Relaxed surfaces of Cs4NaWSnO3F9 (P21/m)

Miller indices refer to the conventional cell with roughly a = 10.9 Å, b = 6.3 Å, c = 10.8 Å, beta = 109.4°. A slab's termination, or an adsorbate's site, needn't be the most stable one. Unless it was free, the lattice is the bulk crystal's, which may come from another functional.

A (001) slab (16 Cs, 36 F, 4 Na, 12 O, 4 Sn and 4 W atoms), relaxed in r2SCAN:
76
Lattice="6.2728 0 0 0 10.9098 0 0 0 34.8822" pbc="T T F"
Cs 4.705 1.092 8.314
Cs 1.568 6.071 8.366
F 1.568 0.667 8.665
F 3.402 3.72 8.742
F 6.007 3.72 8.742
F 4.705 5.966 8.748
F 0.155 9.142 8.665
F 2.981 9.142 8.665
Sn 1.568 9.943 9.753
W 4.705 4.481 10.138
O 4.705 2.878 10.942
Cs 4.705 8.056 10.902
F 1.568 8.334 10.941
F 0.163 10.752 10.93
F 2.973 10.752 10.93
Cs 1.568 2.701 10.957
O 3.327 5.273 10.962
O 6.082 5.273 10.962
Na 1.568 6.086 12.349
Na 4.705 1.051 12.46
F 3.299 7.318 13.69
F 6.11 7.318 13.69
F 4.705 9.734 13.655
Cs 1.568 10.029 13.669
O 0.197 1.86 13.849
O 2.94 1.86 13.849
Cs 4.705 4.409 13.801
O 1.568 4.247 13.878
W 1.568 2.65 14.683
Sn 4.705 8.13 14.854
F 4.705 6.497 15.946
F 3.271 8.956 15.906
F 6.138 8.956 15.906
F 1.568 1.124 16.057
F 0.25 3.414 16.081
F 2.887 3.414 16.081
Cs 4.705 0.934 16.495
Cs 1.568 6.176 16.504
Cs 4.705 4.562 18.378
Cs 1.568 9.803 18.387
F 3.386 7.324 18.801
F 6.023 7.324 18.801
F 4.705 9.613 18.826
F 1.568 4.24 18.937
F 0.135 1.782 18.976
F 3.001 1.782 18.976
Sn 1.568 2.607 20.028
W 4.705 8.088 20.199
O 4.705 6.491 21.004
O 3.333 8.878 21.033
O 6.076 8.878 21.033
Cs 1.568 6.329 21.081
Cs 4.705 0.708 21.213
F 1.568 1.004 21.227
F 0.163 3.42 21.192
F 2.974 3.42 21.192
Na 1.568 9.686 22.422
Na 4.705 4.652 22.533
F 4.705 2.404 23.941
O 0.191 5.464 23.92
O 2.946 5.464 23.92
O 1.568 7.859 23.94
Cs 4.705 8.037 23.925
Cs 1.568 2.681 23.98
F 3.3 10.895 23.952
F 6.109 10.895 23.952
W 1.568 6.256 24.744
Sn 4.705 0.794 25.129
F 1.568 4.771 26.135
F 0.265 7.017 26.14
F 2.871 7.017 26.14
F 3.291 1.595 26.218
F 6.118 1.595 26.218
F 4.705 10.07 26.217
Cs 4.705 4.666 26.516
Cs 1.568 9.646 26.568

A (10-2) slab (16 Cs, 36 F, 4 Na, 12 O, 4 Sn and 4 W atoms), relaxed in r2SCAN with the first 40 atoms held:
76
Lattice="6.2728 0 0 0 20.8928 0 0 0 30.605" pbc="T T F"
F 4.705 14.239 12.791
Na 4.705 16.823 12.764
Sn 4.705 12.255 13.043
Cs 1.568 14.494 12.958
F 4.705 10.296 13.177
O 3.333 0.359 13.485
O 6.076 0.359 13.485
F 0.136 4.754 13.51
F 3.001 4.754 13.51
Cs 1.568 9.762 13.512
Cs 4.705 7.445 14.364
F 3.272 12.452 14.366
F 6.137 12.452 14.366
O 0.197 16.847 14.391
O 2.94 16.847 14.391
F 1.568 6.911 14.699
Sn 1.568 4.952 14.833
Cs 4.705 2.712 14.918
Na 1.568 0.384 15.112
F 1.568 2.967 15.085
W 1.568 17.133 15.504
O 1.568 18.921 15.57
Cs 4.705 19.103 15.568
F 1.568 15.132 15.967
F 3.385 9.609 16.101
F 6.024 9.609 16.101
F 0.164 5.083 16.25
F 2.972 5.083 16.25
Cs 4.705 14.746 16.254
F 3.301 0.756 16.945
F 6.109 0.756 16.945
Cs 1.568 11.985 16.942
F 0.249 17.122 17.095
F 2.888 17.122 17.095
F 4.705 11.599 17.228
Cs 1.568 7.628 17.627
O 4.705 7.81 17.626
W 4.705 9.598 17.692
F 4.705 2.871 18.111
Na 4.705 5.455 18.084
F 0.096 16.171 8.224
F 3.041 16.171 8.224
Cs 4.705 18.777 9.152
F 1.568 18.284 9.324
Cs 4.705 13.989 9.544
Sn 1.568 16.325 9.502
F 1.568 14.379 9.804
F 3.405 0.068 10.792
F 6.005 0.068 10.792
F 0.162 16.487 10.942
F 2.975 16.487 10.942
Cs 1.568 2.259 11.612
F 3.296 12.117 11.676
F 6.113 12.117 11.676
F 4.705 2.044 11.896
Cs 1.568 18.98 12.257
O 4.705 19.159 12.327
W 4.705 0.056 12.375
Cs 1.568 3.096 18.343
Sn 4.705 0.885 18.368
F 4.705 19.822 18.531
Cs 1.568 19.27 18.687
O 3.325 9.878 18.79
O 6.084 9.878 18.79
F 3.293 1.047 19.712
F 6.116 1.047 19.712
O 0.194 5.559 19.656
O 2.942 5.559 19.656
Na 1.568 9.703 20.125
W 1.568 5.829 20.785
O 1.568 7.627 20.844
F 1.568 3.827 21.201
Cs 4.705 7.745 21.161
Cs 4.705 3.539 21.567
F 0.249 5.765 22.318
F 2.888 5.765 22.318

A (112) slab (32 Cs, 72 F, 8 Na, 24 O, 8 Sn and 8 W atoms), relaxed in r2SCAN:
152
Lattice="12.5846 0 0 -3.1506 16.2503 0 0 0 32.1868" pbc="T T F"
F 8.052 1.076 8.207
F 10.998 1.142 8.226
F 1.925 0.936 8.319
F 4.563 0.896 8.304
Cs 3.294 14.936 9.212
Cs 9.483 15.038 9.156
Cs 6.132 3.128 9.412
F 6.395 15.296 9.391
Sn 9.521 1.016 9.5
O 0.076 15.082 9.473
Cs 0.344 3.283 9.576
F 3.261 2.667 9.713
F 9.469 2.96 9.726
W 3.24 0.593 9.805
Na 0.161 12.92 9.765
O 4.625 0.701 10.946
F 8.115 0.845 10.943
F -1.63 12.542 10.908
F 8.168 12.613 10.9
O 1.87 0.711 10.96
F 10.915 0.875 10.954
O 1.776 12.41 11.111
O 4.534 12.427 11.104
F 1.43 5.32 11.646
F 4.97 5.291 11.601
F 7.787 5.318 11.609
F 11.433 5.33 11.642
F 9.534 10.492 12.136
W 3.18 12.561 12.216
Sn 9.522 12.448 12.304
F 9.561 14.453 12.412
Cs 6.29 14.572 12.361
F 3.178 10.516 12.492
O 3.185 14.335 12.505
Cs 6.238 10.275 12.612
Na 6.226 0.465 12.654
Na 0.249 0.785 12.666
Cs 3.218 2.977 12.665
Cs 9.591 3.099 12.674
Cs 0.191 10.153 12.719
Cs 0.129 14.651 12.742
O 0.123 3.244 12.832
F 6.39 3.225 12.835
Cs 3.109 7.435 12.929
Sn 6.38 5.213 12.958
Cs 9.677 7.514 13.01
F 0.134 7.101 13.084
W 0.122 4.995 13.18
F 6.352 7.18 13.152
F -1.65 12.418 13.68
F 8.103 12.472 13.675
F 1.841 12.359 13.832
F 4.503 12.37 13.801
F 10.925 0.64 14.245
F 8.119 0.65 14.241
O 1.5 5.115 14.321
O 11.326 5.103 14.318
F 4.987 5.101 14.388
F 7.776 5.095 14.387
O 1.869 0.564 14.474
O 4.622 0.567 14.473
F -1.703 9.456 15.022
F 8.231 9.45 15.014
F 1.843 9.389 15.174
F 4.688 9.381 15.173
F 6.383 14.818 15.434
W 3.245 0.676 15.609
Sn 9.521 0.513 15.658
F 9.513 2.512 15.799
Cs 3.144 14.275 15.81
F 0.081 14.868 15.766
O 3.25 2.435 15.95
Cs 6.321 2.641 15.931
Cs 9.628 14.365 15.861
Cs 0.144 2.665 16.011
Na 3.054 4.815 16.094
Na 9.734 5.051 16.093
Cs 0.059 7.2 16.176
O 9.538 7.431 16.237
Cs 6.467 7.224 16.256
Cs 0.01 11.751 16.326
F 3.275 7.354 16.387
F 9.556 11.247 16.421
Cs 6.493 11.841 16.377
Sn 3.267 9.352 16.529
W 9.543 9.189 16.578
F 3.254 11.298 16.753
F 8.1 0.484 17.014
F 10.945 0.477 17.013
F 1.906 0.41 17.165
F 4.557 0.415 17.173
O -1.666 9.301 17.713
O 8.166 9.299 17.714
F 5.012 4.771 17.8
F 7.801 4.764 17.799
O 1.462 4.763 17.869
O 11.288 4.75 17.865
F 1.863 9.226 17.942
F 4.669 9.215 17.946
F 5.134 13.746 18.385
F 7.797 13.757 18.355
F 1.534 13.644 18.512
F -1.297 13.698 18.507
F 6.435 2.686 19.035
W 0.081 4.87 19.007
F 0.07 2.765 19.103
Cs 3.111 2.352 19.177
Sn 6.408 4.653 19.229
Cs 9.679 2.431 19.258
O 0.081 6.621 19.355
F 6.398 6.641 19.352
Cs 9.508 11.465 19.445
Cs 3.197 6.767 19.512
Cs 9.57 6.888 19.521
Na -0.046 9.08 19.52
Na 6.562 9.4 19.533
Cs 9.446 15.963 19.468
Cs 3.4 15.841 19.575
O 6.452 11.78 19.682
F 6.459 15.6 19.695
Cs 3.348 11.544 19.826
F 0.076 11.663 19.775
Sn 0.115 13.668 19.883
W 6.457 13.555 19.971
F 0.103 15.624 20.051
F 1.355 4.535 20.544
F 11.358 4.546 20.541
F 5.001 4.547 20.578
F 7.818 4.574 20.586
O 5.104 13.689 21.082
O 7.861 13.706 21.076
F 1.873 8.991 21.233
F 4.673 9.021 21.243
O -1.667 9.154 21.226
O 8.163 9.164 21.241
F 1.469 13.503 21.287
F -1.317 13.574 21.279
W 9.548 9.272 22.382
Na 9.476 13.195 22.421
F 3.318 6.905 22.461
F 9.527 7.199 22.473
Cs -0.141 6.583 22.61
Sn 3.267 8.85 22.687
O 9.561 11.034 22.714
Cs 6.655 6.737 22.775
F 3.242 10.82 22.796
Cs 0.155 11.078 23.031
Cs 6.344 11.18 22.975
F -1.721 8.929 23.868
F 8.225 8.969 23.883
F 1.79 8.724 23.961
F 4.736 8.789 23.98
